Relaxed point defects in Sc2Co3Ga (R-3m)

Each is one defect in a periodic cell, named by the atoms that it adds and removes. Nearby atoms may have rearranged, and its site needn't be the most stable one. Unless it was free, the lattice is the bulk crystal's, which may come from another functional.

One interstitial H atom (Co18Ga6HSc12, net moment 22.1 μB), relaxed in r2SCAN with the lattice free:
37
Lattice="-0.0052 -8.5368 0.0067 -2.4639 1.4264 -8.3433 4.9302 -2.8374 -8.3422" pbc="T T T"
Sc 2.473 -7.118 -16.126
Co 2.483 -2.839 -14.636
Sc 2.484 -7.11 -13.17
Ga 2.499 -4.253 -12.552
Ga 0.024 -8.538 -12.548
Sc 2.473 -9.95 -11.93
Sc 0.064 -5.659 -11.947
Co 1.264 -7.83 -10.461
Co 3.712 -7.818 -10.456
Co 2.482 -5.691 -10.459
Co 1.245 -3.551 -10.461
Co 0.017 -1.42 -10.461
Co 3.681 -3.573 -10.439
Co -1.203 0.628 -10.428
Sc 2.472 -9.958 -8.973
Sc 0.011 -5.693 -8.982
Ga 2.473 -7.111 -8.369
Ga 0.011 -2.85 -8.375
Sc 2.474 -4.267 -7.769
Sc 0.005 0.002 -7.786
Co 3.711 -10.669 -6.287
Co 2.477 -8.537 -6.285
Co -1.219 -6.407 -6.291
Co 1.243 -6.403 -6.289
Co 3.712 -6.401 -6.287
Co 0.013 -4.27 -6.298
Co -1.218 -2.133 -6.297
Co 1.246 -2.129 -6.294
Sc 0.014 -8.536 -4.822
Sc 2.483 -4.262 -4.824
Ga 0.015 -5.678 -4.21
Sc 0.015 -2.853 -3.592
H 0.867 -8.046 -3.006
Co -0.054 -7.064 -2.081
Co 1.248 -4.96 -2.122
Sc 0.01 -2.852 -0.633
Ga 0.012 -0.006 -0.045
